Relaxed crystal structures

TcP2 (Pnnm), relaxed in r2SCAN:
{"group": "Pnnm", "cell": {"a": 5.299, "b": 6.051, "c": 2.819}, "sites": [["Tc", "2a", 0, 0, 0], ["P", "4g", 0.1633, 0.3801, 0]]}

TiP2 (Pnma), relaxed in PBEsol:
{"group": "Pnma", "cell": {"a": 6.085, "b": 3.305, "c": 8.193}, "sites": [["Ti", "4c", 0.237, 0.25, 0.3325], ["P", "4c", 0.0844, 0.25, 0.6346], ["P", "4c", 0.1238, 0.25, 0.0401]]}

TiP2 (C2/m), relaxed in PBEsol:
{"group": "C2/m", "cell": {"a": 8.458, "b": 3.149, "c": 7.701, "beta": 118.61}, "sites": [["Ti", "4i", 0.156, 0, 0.1999], ["P", "4i", 0.1495, 0, 0.5262], ["P", "4i", 0.3828, 0, 0.074]]}

MoP2 (C2/m), relaxed in r2SCAN:
{"group": "C2/m", "cell": {"a": 8.479, "b": 3.17, "c": 7.489, "beta": 119.23}, "sites": [["Mo", "4i", 0.1582, 0, 0.2065], ["P", "4i", 0.1391, 0, 0.5254], ["P", "4i", 0.3982, 0, 0.096]]}

SiP2 (Pnnm), relaxed in r2SCAN:
{"group": "Pnnm", "cell": {"a": 4.713, "b": 5.773, "c": 3.54}, "sites": [["Si", "2a", 0, 0, 0], ["P", "4g", 0.1843, 0.3895, 0]]}

CoP2 (Pnnm), relaxed in r2SCAN:
{"group": "Pnnm", "cell": {"a": 4.749, "b": 5.533, "c": 2.96}, "sites": [["Co", "2a", 0, 0, 0], ["P", "4g", 0.1792, 0.3715, 0]]}
